Relaxed structures from a DFT study of Ni on Mo's site at the 1/2⟨111⟩ screw dislocation in Mo (Im-3m)

They can include metastable forms and reference structures, such as a clean host or a free molecule. Learned potentials proposed many of the starting structures, and made any amorphous part.

The defect in the dipole's cell (Mo692Ni), relaxed in PBEsol with the first 510 atoms held:
693
Lattice="26.8772 -24.396 1.3538 26.8772 24.396 -1.3538 0 0 8.1315" pbc="T T T"
Mo 27.551 21.079 -1.038
Mo 37.763 12.198 -0.619
Mo 18.612 9.994 -0.378
Mo 33.944 9.976 -0.445
Mo 33.944 14.419 -0.445
Mo 18.619 5.584 -0.28
Mo 22.465 7.778 -0.258
Mo 30.125 7.75 -0.296
Mo 26.304 9.98 -0.275
Mo 22.466 12.197 -0.3
Mo 30.128 12.197 -0.337
Mo 26.304 14.414 -0.275
Mo 22.464 16.616 -0.258
Mo 30.125 16.645 -0.294
Mo 30.104 3.303 -0.164
Mo 26.291 5.543 -0.197
Mo 26.291 18.851 -0.195
Mo 30.104 21.093 -0.162
Mo 18.591 1.157 -0.052
Mo 9.552 3.385 -0.087
Mo 22.445 3.35 -0.132
Mo 26.25 1.105 -0.048
Mo 26.25 23.29 -0.046
Mo 9.573 7.785 0.066
Mo 18.54 -3.298 0.217
Mo 14.756 -1.093 0.219
Mo 40.31 7.77 0.152
Mo 13.46 5.582 0.335
Mo 13.452 9.99 0.295
Mo 36.489 9.981 0.348
Mo 36.489 14.414 0.348
Mo 4.481 -1.073 0.375
Mo 50.574 -1.123 0.409
Mo 14.707 -5.544 0.492
Mo 8.275 1.167 0.533
Mo 17.328 7.789 0.514
Mo 32.672 7.75 0.537
Mo 32.672 12.197 0.495
Mo 32.671 16.646 0.538
Mo 4.43 3.369 0.609
Mo 21.183 9.991 0.593
Mo 28.854 9.975 0.601
Mo 25.027 12.197 0.622
Mo 21.183 14.403 0.593
Mo 28.854 14.42 0.602
Mo 10.887 -7.77 0.749
Mo 13.476 1.164 0.683
Mo 17.332 3.379 0.684
Mo 28.844 5.531 0.683
Mo 46.68 5.524 0.719
Mo 21.181 5.573 0.682
Mo 25.023 7.767 0.661
Mo 25.022 16.627 0.661
Mo 28.843 18.864 0.685
Mo 10.882 -3.336 0.824
Mo 28.804 1.088 0.845
Mo 24.998 3.333 0.777
Mo 8.274 5.585 0.841
Mo 24.997 21.062 0.779
Mo 24.946 -1.106 0.948
Mo 21.143 1.14 0.86
Mo 42.856 7.758 0.922
Mo 7.066 -5.528 0.996
Mo 17.288 -1.068 1.019
Mo 24.905 -18.852 1.096
Mo 24.905 -5.544 1.097
Mo 21.092 -3.304 1.065
Mo 12.16 3.405 1.129
Mo 12.16 7.783 1.13
Mo 39.037 9.986 1.128
Mo 32.578 -18.811 1.182
Mo 21.071 -16.646 1.194
Mo 28.732 -16.617 1.158
Mo 24.893 -14.415 1.175
Mo 21.069 -12.198 1.237
Mo 28.731 -12.198 1.2
Mo 24.893 -9.98 1.175
Mo 21.071 -7.75 1.196
Mo 28.732 -7.779 1.159
Mo 7.031 -1.067 1.238
Mo 17.253 -14.42 1.345
Mo 32.585 -14.402 1.279
Mo 17.252 -9.977 1.346
Mo 17.254 -5.528 1.26
Mo 35.217 7.758 1.334
Mo 16.033 9.992 1.327
Mo 35.216 12.198 1.302
Mo 35.217 16.638 1.335
Mo 13.438 -3.337 1.432
Mo 3.176 1.141 1.397
Mo 49.269 1.088 1.41
Mo 16.046 5.584 1.418
Mo 31.4 9.973 1.448
Mo 31.4 14.422 1.449
Mo 13.434 -12.198 1.52
Mo 13.433 -7.771 1.506
Mo 31.394 5.524 1.536
Mo 19.9 7.787 1.502
Mo 23.747 9.985 1.53
Mo 19.897 12.197 1.456
Mo 27.58 12.197 1.513
Mo 23.747 14.409 1.53
Mo 31.394 18.871 1.538
Mo 10.846 1.166 1.581
Mo 6.988 3.379 1.576
Mo 19.891 3.368 1.649
Mo 23.737 5.558 1.61
Mo 27.576 7.757 1.552
Mo 27.576 16.637 1.553
Mo 23.736 18.836 1.611
Mo 16.045 1.166 1.726
Mo 27.551 3.316 1.671
Mo 27.551 21.079 1.672
Mo 27.5 -23.273 1.845
Mo 9.613 -5.544 1.763
Mo 27.5 -1.123 1.845
Mo 23.697 1.122 1.766
Mo 23.645 -21.079 1.938
Mo 23.645 -3.317 1.94
Mo 19.838 -1.074 1.882
Mo 10.861 5.582 1.923
Mo 41.585 9.981 1.909
Mo 27.46 -18.837 2
Mo 27.46 -5.559 2.001
Mo 5.78 -3.297 2.04
Mo 9.564 -1.092 2.039
Mo 23.621 -16.638 2.058
Mo 31.297 -16.608 2.109
Mo 27.449 -14.409 2.081
Mo 23.616 -12.198 2.098
Mo 27.449 -9.986 2.081
Mo 23.62 -7.758 2.059
Mo 19.802 -5.525 2.075
Mo 15.989 -3.308 2.129
Mo 37.763 7.77 2.105
Mo 37.763 12.198 2.091
Mo 19.796 -14.423 2.162
Mo 31.3 -12.198 2.155
Mo 19.796 -9.974 2.163
Mo 1.927 -1.089 2.201
Mo 14.747 7.785 2.193
Mo 35.164 -14.403 2.285
Mo 15.981 -12.198 2.309
Mo 15.98 -7.759 2.277
Mo 51.823 1.105 2.303
Mo 5.729 1.157 2.31
Mo 14.768 3.384 2.347
Mo 18.612 9.994 2.332
Mo 33.944 9.976 2.265
Mo 33.944 14.419 2.266
Mo 47.969 3.303 2.419
Mo 18.619 5.584 2.431
Mo 30.125 7.75 2.415
Mo 26.304 9.98 2.436
Mo 22.466 12.197 2.411
Mo 30.128 12.197 2.373
Mo 26.304 14.414 2.436
Mo 30.125 16.645 2.417
Mo 12.16 -9.986 2.483
Mo 12.16 -5.555 2.483
Mo 12.159 -1.109 2.486
Mo 30.104 3.303 2.546
Mo 26.291 5.543 2.514
Mo 22.465 7.778 2.452
Mo 22.464 16.616 2.452
Mo 26.291 18.851 2.515
Mo 30.104 21.093 2.549
Mo 9.552 3.385 2.624
Mo 22.445 3.35 2.579
Mo 26.25 1.105 2.663
Mo 18.591 1.157 2.659
Mo 26.25 23.29 2.665
Mo 26.199 -21.062 2.832
Mo 8.331 -3.307 2.838
Mo 26.198 -3.333 2.834
Mo 22.392 -1.089 2.766
Mo 9.573 7.785 2.777
Mo 22.353 -18.865 2.926
Mo 30.016 -18.822 2.929
Mo 26.174 -16.628 2.949
Mo 26.174 -7.768 2.95
Mo 22.352 -5.531 2.928
Mo 18.54 -3.298 2.928
Mo 14.756 -1.093 2.93
Mo 40.31 7.77 2.862
Mo 22.342 -14.42 3.009
Mo 30.013 -14.404 3.018
Mo 26.17 -12.198 2.989
Mo 22.342 -9.975 3.01
Mo 30.013 -9.992 3.018
Mo 13.46 5.582 3.046
Mo 13.452 9.99 3.005
Mo 18.525 -16.647 3.072
Mo 33.869 -16.606 3.099
Mo 18.525 -12.198 3.116
Mo 18.525 -7.75 3.074
Mo 4.481 -1.073 3.086
Mo 50.574 -1.123 3.12
Mo 36.489 9.981 3.058
Mo 36.489 14.414 3.059
Mo 14.707 -5.544 3.203
Mo 8.275 1.167 3.243
Mo 17.328 7.789 3.224
Mo 32.672 7.75 3.247
Mo 32.672 12.197 3.205
Mo 32.671 16.646 3.249
Mo 37.745 -14.406 3.317
Mo 14.708 -9.982 3.263
Mo 4.43 3.369 3.32
Mo 21.183 9.991 3.303
Mo 28.854 9.975 3.312
Mo 25.027 12.197 3.332
Mo 21.183 14.403 3.303
Mo 28.854 14.42 3.313
Mo 13.476 1.164 3.394
Mo 17.332 3.379 3.394
Mo 28.844 5.531 3.393
Mo 46.68 5.524 3.429
Mo 21.181 5.573 3.393
Mo 25.023 7.767 3.371
Mo 25.022 16.627 3.372
Mo 28.844 18.864 3.396
Mo 10.887 -7.77 3.459
Mo 10.882 -3.336 3.535
Mo 24.998 3.333 3.488
Mo 24.997 21.062 3.489
Mo 21.143 1.14 3.571
Mo 28.804 1.088 3.556
Mo 8.274 5.585 3.552
Mo 42.856 7.758 3.633
Mo 28.753 -21.045 3.743
Mo 7.066 -5.528 3.707
Mo 17.288 -1.068 3.73
Mo 24.946 -1.106 3.658
Mo 24.905 -18.852 3.806
Mo 24.905 -5.544 3.808
Mo 21.092 -3.304 3.775
Mo 12.16 3.405 3.839
Mo 12.16 7.783 3.84
Mo 39.037 9.986 3.839
Mo 32.578 -18.811 3.893
Mo 21.071 -16.646 3.905
Mo 28.732 -16.617 3.869
Mo 24.893 -14.415 3.885
Mo 21.069 -12.198 3.948
Mo 28.731 -12.198 3.911
Mo 24.893 -9.98 3.886
Mo 21.071 -7.75 3.906
Mo 28.732 -7.779 3.869
Mo 7.031 -1.067 3.949
Mo 32.585 -14.402 3.989
Mo 17.254 -5.528 3.97
Mo 35.217 7.758 4.045
Mo 16.033 9.992 4.037
Mo 35.216 12.198 4.013
Mo 35.217 16.638 4.045
Mo 17.253 -14.42 4.055
Mo 17.253 -9.977 4.056
Mo 13.438 -3.337 4.143
Mo 3.176 1.141 4.108
Mo 49.269 1.088 4.12
Mo 16.046 5.584 4.129
Mo 13.434 -12.198 4.23
Mo 13.433 -7.771 4.217
Mo 31.394 5.524 4.246
Mo 19.9 7.787 4.213
Mo 23.747 9.985 4.24
Mo 31.4 9.973 4.158
Mo 19.897 12.197 4.166
Mo 27.58 12.197 4.223
Mo 23.747 14.409 4.24
Mo 31.4 14.422 4.159
Mo 31.394 18.871 4.248
Mo 10.846 1.166 4.292
Mo 6.988 3.379 4.286
Mo 23.737 5.558 4.321
Mo 27.576 7.757 4.262
Mo 27.576 16.637 4.264
Mo 23.736 18.836 4.321
Mo 16.045 1.166 4.437
Mo 27.551 3.316 4.381
Mo 19.891 3.368 4.359
Mo 27.551 21.079 4.383
Mo 9.613 -5.544 4.473
Mo 23.697 1.122 4.476
Mo 27.5 -23.273 4.556
Mo 23.645 -21.079 4.649
Mo 19.838 -1.074 4.593
Mo 27.5 -1.123 4.556
Mo 10.861 5.582 4.634
Mo 41.585 9.981 4.619
Mo 27.46 -18.837 4.71
Mo 27.46 -5.559 4.711
Mo 23.645 -3.317 4.651
Mo 9.564 -1.092 4.749
Mo 23.621 -16.638 4.768
Mo 31.297 -16.608 4.82
Mo 27.449 -14.409 4.792
Mo 23.616 -12.198 4.809
Mo 27.449 -9.986 4.792
Mo 23.62 -7.758 4.77
Mo 19.802 -5.525 4.785
Mo 5.78 -3.298 4.751
Mo 15.989 -3.308 4.839
Mo 37.763 7.77 4.815
Mo 37.763 12.198 4.802
Mo 19.796 -14.423 4.873
Mo 31.3 -12.198 4.865
Mo 19.796 -9.974 4.874
Mo 1.927 -1.089 4.911
Mo 14.747 7.785 4.903
Mo 35.164 -14.403 4.996
Mo 15.981 -12.198 5.019
Mo 15.98 -7.759 4.987
Mo 51.823 1.105 5.013
Mo 5.729 1.157 5.021
Mo 18.612 9.994 5.043
Mo 33.944 9.976 4.976
Mo 33.944 14.419 4.976
Mo 47.969 3.303 5.129
Mo 14.768 3.384 5.058
Mo 18.619 5.584 5.141
Mo 30.125 7.75 5.125
Mo 26.304 9.98 5.146
Mo 22.466 12.197 5.121
Mo 30.128 12.197 5.084
Mo 26.304 14.414 5.146
Mo 30.125 16.645 5.127
Mo 12.16 -9.986 5.193
Mo 12.16 -5.555 5.193
Mo 12.159 -1.109 5.196
Mo 26.291 5.543 5.224
Mo 22.465 7.778 5.163
Mo 22.464 16.616 5.163
Mo 26.291 18.851 5.226
Mo 30.104 3.303 5.257
Mo 9.552 3.385 5.334
Mo 22.445 3.35 5.289
Mo 30.104 21.093 5.259
Mo 26.25 1.105 5.373
Mo 18.591 1.157 5.369
Mo 26.25 23.29 5.375
Mo 26.199 -21.062 5.543
Mo 8.331 -3.307 5.549
Mo 26.198 -3.333 5.544
Mo 22.392 -1.089 5.476
Mo 9.573 7.785 5.487
Mo 22.353 -18.865 5.636
Mo 30.016 -18.822 5.64
Mo 22.352 -5.531 5.639
Mo 18.54 -3.298 5.638
Mo 14.756 -1.093 5.64
Mo 40.31 7.77 5.573
Mo 26.174 -16.628 5.66
Mo 22.342 -14.42 5.719
Mo 30.013 -14.404 5.729
Mo 26.17 -12.198 5.7
Mo 22.342 -9.975 5.72
Mo 30.013 -9.992 5.729
Mo 26.174 -7.768 5.661
Mo 13.452 9.99 5.716
Mo 18.525 -16.647 5.783
Mo 33.869 -16.606 5.809
Mo 18.525 -12.198 5.827
Mo 18.525 -7.75 5.785
Mo 4.481 -1.073 5.796
Mo 50.574 -1.123 5.83
Mo 13.46 5.582 5.756
Mo 36.489 9.981 5.769
Mo 36.489 14.414 5.769
Mo 14.707 -5.544 5.913
Mo 17.328 7.789 5.935
Mo 32.672 12.197 5.916
Mo 37.745 -14.406 6.027
Mo 14.708 -9.982 5.973
Mo 8.275 1.167 5.954
Mo 4.43 3.369 6.03
Mo 32.672 7.75 5.958
Mo 21.183 9.991 6.014
Mo 28.854 9.975 6.022
Mo 25.027 12.197 6.043
Mo 21.183 14.403 6.014
Mo 28.854 14.42 6.024
Mo 32.671 16.646 5.96
Mo 13.476 1.164 6.105
Mo 17.332 3.379 6.105
Mo 28.844 5.531 6.104
Mo 46.68 5.524 6.14
Mo 21.181 5.573 6.103
Mo 25.023 7.767 6.082
Mo 25.022 16.627 6.083
Mo 28.844 18.864 6.107
Mo 10.887 -7.77 6.17
Mo 10.882 -3.336 6.245
Mo 24.998 3.333 6.198
Mo 24.997 21.062 6.2
Mo 21.143 1.14 6.281
Mo 28.804 1.088 6.266
Mo 8.274 5.585 6.262
Mo 42.856 7.758 6.343
Mo 7.066 -5.528 6.417
Mo 17.288 -1.068 6.44
Mo 24.946 -1.106 6.369
Mo 28.753 -21.045 6.454
Mo 24.905 -18.852 6.517
Mo 24.905 -5.544 6.518
Mo 21.092 -3.304 6.486
Mo 39.037 9.986 6.549
Mo 32.578 -18.811 6.603
Mo 21.071 -16.646 6.615
Mo 28.732 -16.617 6.579
Mo 24.893 -14.415 6.596
Mo 28.731 -12.198 6.621
Mo 24.893 -9.98 6.596
Mo 21.071 -7.75 6.617
Mo 28.732 -7.779 6.58
Mo 12.16 3.405 6.55
Mo 12.16 7.783 6.551
Mo 32.585 -14.402 6.7
Mo 21.069 -12.198 6.658
Mo 17.254 -5.528 6.681
Mo 7.031 -1.067 6.659
Mo 16.033 9.992 6.748
Mo 35.216 12.198 6.724
Mo 17.253 -14.42 6.766
Mo 17.253 -9.977 6.767
Mo 3.176 1.141 6.819
Mo 49.269 1.088 6.83
Mo 16.046 5.584 6.839
Mo 35.217 7.758 6.756
Mo 35.217 16.638 6.756
Mo 13.434 -12.198 6.941
Mo 13.433 -7.771 6.927
Mo 13.438 -3.337 6.854
Mo 19.9 7.787 6.924
Mo 31.4 9.973 6.869
Mo 19.897 12.197 6.877
Mo 27.58 12.197 6.934
Mo 31.4 14.422 6.87
Mo 10.846 1.166 7.003
Mo 6.988 3.379 6.997
Mo 31.394 5.524 6.957
Mo 23.737 5.558 7.032
Mo 27.576 7.757 6.973
Mo 23.747 9.985 6.951
Mo 23.747 14.409 6.951
Mo 27.576 16.637 6.974
Mo 23.736 18.836 7.032
Mo 31.394 18.871 6.959
Mo 16.045 1.166 7.148
Mo 27.551 3.316 7.092
Mo 19.891 3.368 7.07
Mo 9.613 -5.544 7.184
Mo 23.697 1.122 7.187
Mo 27.5 -23.273 7.266
Mo 19.838 -1.074 7.304
Mo 27.5 -1.123 7.266
Mo 10.861 5.582 7.345
Mo 41.585 9.981 7.329
Mo 23.645 -21.079 7.359
Mo 27.46 -18.837 7.421
Mo 27.46 -5.559 7.421
Mo 23.645 -3.317 7.361
Mo 23.621 -16.638 7.479
Mo 31.297 -16.608 7.53
Mo 27.449 -14.409 7.502
Mo 23.616 -12.198 7.519
Mo 27.449 -9.986 7.502
Mo 23.62 -7.758 7.48
Mo 19.802 -5.525 7.496
Mo 5.78 -3.297 7.462
Mo 15.989 -3.308 7.55
Mo 9.564 -1.092 7.46
Mo 37.763 7.77 7.526
Mo 19.796 -14.423 7.583
Mo 31.3 -12.198 7.575
Mo 19.796 -9.974 7.584
Mo 1.927 -1.089 7.622
Mo 14.747 7.785 7.614
Mo 35.164 -14.403 7.705
Mo 15.981 -12.198 7.729
Mo 15.98 -7.759 7.698
Mo 51.823 1.105 7.724
Mo 5.729 1.157 7.732
Mo 47.969 3.303 7.84
Mo 14.768 3.384 7.769
Mo 12.16 -9.986 7.904
Mo 12.16 -5.555 7.904
Mo 12.159 -1.109 7.907
Mo 22.392 -1.089 8.187
Mo 26.199 -21.062 8.253
Mo 22.353 -18.865 8.346
Mo 22.352 -5.531 8.349
Mo 8.33 -3.307 8.26
Mo 26.198 -3.333 8.254
Mo 30.016 -18.822 8.35
Mo 26.174 -16.628 8.37
Mo 22.342 -14.42 8.429
Mo 30.013 -14.404 8.439
Mo 26.17 -12.198 8.41
Mo 22.342 -9.975 8.43
Mo 30.013 -9.992 8.439
Mo 26.174 -7.768 8.371
Mo 18.525 -16.647 8.493
Mo 33.869 -16.606 8.519
Mo 18.525 -12.198 8.537
Mo 18.525 -7.75 8.495
Mo 37.745 -14.406 8.737
Mo 14.708 -9.982 8.684
Mo 28.753 -21.045 9.164
Mo 14.742 12.198 -0.549
Mo 18.611 14.404 -0.376
Mo 44.13 5.526 -0.092
Mo 40.31 3.331 0.084
Mo 33.892 -3.381 0.19
Mo 46.756 -3.369 0.307
Mo 42.9 -1.161 0.412
Mo 36.49 5.544 0.404
Mo 46.709 1.071 0.534
Mo 17.321 12.198 0.468
Mo 37.745 -9.991 0.604
Mo 37.743 -5.633 0.571
Mo 36.454 1.081 0.655
Mo 32.659 3.296 0.676
Mo 21.176 18.824 0.689
Mo 41.623 -7.789 0.842
Mo 42.864 3.307 0.782
Mo 32.621 -1.16 0.929
Mo 41.621 -3.368 1.029
Mo 28.757 -3.35 1.026
Mo 45.484 -5.582 1.084
Mo 39.018 1.105 1.126
Mo 39.036 5.554 1.127
Mo 32.589 -5.582 1.167
Mo 36.528 -3.405 1.192
Mo 49.317 -3.35 1.227
Mo 32.584 -9.993 1.276
Mo 45.456 -1.159 1.321
Mo 16.034 14.404 1.329
Mo 36.454 -12.199 1.45
Mo 36.448 -7.793 1.42
Mo 35.21 3.304 1.468
Mo 19.897 16.611 1.506
Mo 41.622 1.098 1.596
Mo 45.416 3.297 1.578
Mo 40.33 -9.991 1.651
Mo 40.319 -5.563 1.67
Mo 31.364 1.071 1.718
Mo 35.183 -1.174 1.834
Mo 44.199 -7.786 1.873
Mo 31.32 -3.368 1.946
Mo 41.583 5.543 1.852
Mo 31.3 -7.785 2.104
Mo 44.199 -3.378 2.065
Mo 35.165 -5.578 2.177
Mo 40.388 -1.103 2.197
Mo 48.015 -1.143 2.223
Mo 37.758 3.337 2.169
Mo 14.741 12.198 2.161
Mo 35.164 -9.99 2.283
Mo 33.943 5.527 2.348
Mo 18.612 14.403 2.334
Mo 39.052 -3.365 2.429
Mo 44.16 1.07 2.394
Mo 39.036 -12.198 2.482
Mo 39.042 -7.784 2.484
Mo 33.916 1.063 2.569
Mo 44.132 5.528 2.618
Mo 30.061 -1.141 2.741
Mo 42.908 -5.576 2.784
Mo 37.721 -1.142 2.778
Mo 40.314 3.336 2.795
Mo 30.021 -5.573 2.921
Mo 33.899 -3.377 2.886
Mo 46.756 -3.368 3.02
Mo 33.876 -12.196 3.142
Mo 33.872 -7.786 3.091
Mo 42.919 -1.159 3.128
Mo 36.489 5.543 3.113
Mo 46.711 1.07 3.246
Mo 17.321 12.199 3.179
Mo 37.744 -9.99 3.315
Mo 37.756 -5.561 3.268
Mo 36.45 1.094 3.359
Mo 32.658 3.295 3.386
Mo 21.175 18.822 3.399
Mo 41.614 -7.771 3.545
Mo 42.864 3.307 3.496
Mo 32.618 -1.159 3.638
Mo 41.623 -3.377 3.74
Mo 28.758 -3.35 3.737
Mo 45.486 -5.58 3.796
Mo 39.037 1.127 3.837
Mo 39.036 5.554 3.839
Mo 32.588 -5.579 3.877
Mo 36.452 -3.377 3.931
Mo 49.316 -3.351 3.938
Mo 32.584 -9.992 3.987
Mo 45.456 -1.16 4.036
Mo 16.033 14.405 4.038
Mo 36.459 -7.771 4.128
Mo 36.456 -12.198 4.16
Mo 35.21 3.308 4.18
Mo 19.897 16.61 4.216
Mo 41.624 1.094 4.315
Mo 45.415 3.295 4.289
Mo 40.33 -9.99 4.359
Mo 40.318 -5.561 4.404
Mo 31.363 1.071 4.429
Mo 35.156 -1.159 4.546
Mo 44.202 -7.787 4.582
Mo 41.584 5.543 4.564
Mo 31.318 -3.367 4.655
Mo 31.299 -7.784 4.815
Mo 44.174 -3.378 4.787
Mo 35.165 -5.576 4.887
Mo 40.352 -1.143 4.894
Mo 48.013 -1.142 4.934
Mo 37.761 3.337 4.882
Mo 14.742 12.197 4.871
Mo 35.162 -9.992 4.991
Mo 18.612 14.402 5.045
Mo 44.157 1.063 5.106
Mo 33.942 5.528 5.058
Mo 39.037 -12.198 5.192
Mo 39.032 -7.783 5.188
Mo 39.022 -3.365 5.241
Mo 33.914 1.07 5.28
Mo 44.131 5.527 5.328
Mo 42.908 -5.579 5.495
Mo 30.06 -1.142 5.452
Mo 37.686 -1.102 5.476
Mo 40.316 3.337 5.507
Mo 30.02 -5.572 5.632
Mo 33.874 -3.378 5.607
Mo 46.753 -3.369 5.728
Mo 33.874 -7.785 5.8
Mo 42.891 -1.175 5.839
Mo 36.49 5.543 5.825
Mo 33.876 -12.197 5.853
Mo 17.322 12.198 5.89
Mo 37.744 -9.991 6.023
Mo 37.754 -5.563 6.003
Mo 46.71 1.07 5.956
Mo 36.452 1.099 6.078
Mo 32.658 3.297 6.097
Mo 21.176 18.823 6.11
Mo 42.863 3.303 6.208
Mo 41.626 -7.794 6.253
Mo 28.756 -3.35 6.448
Mo 32.617 -1.159 6.353
Mo 45.484 -5.582 6.506
Mo 41.545 -3.406 6.479
Mo 39.056 1.104 6.548
Mo 32.589 -5.582 6.589
Mo 36.452 -3.368 6.641
Mo 49.316 -3.35 6.648
Mo 39.037 5.554 6.55
Mo 32.585 -9.992 6.697
Mo 45.453 -1.161 6.745
Mo 16.034 14.404 6.749
Mo 36.451 -7.789 6.831
Mo 36.455 -12.198 6.87
Mo 35.209 3.308 6.894
Mo 19.896 16.61 6.927
Mo 41.62 1.079 7.02
Mo 45.415 3.296 6.999
Mo 40.329 -9.992 7.07
Mo 40.331 -5.632 7.102
Mo 31.365 1.071 7.14
Mo 44.199 -7.787 7.292
Mo 35.174 -1.161 7.263
Mo 41.584 5.544 7.273
Mo 31.318 -3.368 7.367
Mo 31.3 -7.785 7.525
Mo 44.182 -3.382 7.483
Mo 35.164 -5.585 7.598
Mo 40.281 -1.225 7.62
Mo 48.013 -1.142 7.644
Mo 37.763 3.332 7.592
Mo 35.163 -9.992 7.703
Mo 44.155 1.063 7.813
Mo 33.943 5.525 7.768
Mo 39.037 -12.199 7.903
Mo 39.037 -7.797 7.902
Ni 39.034 -3.584 7.901
Mo 33.919 1.063 7.993
Mo 42.909 -5.585 8.206
Mo 37.792 -1.224 8.185
Mo 30.061 -1.142 8.162
Mo 30.02 -5.573 8.342
Mo 33.874 -7.786 8.512
Mo 33.875 -12.197 8.563
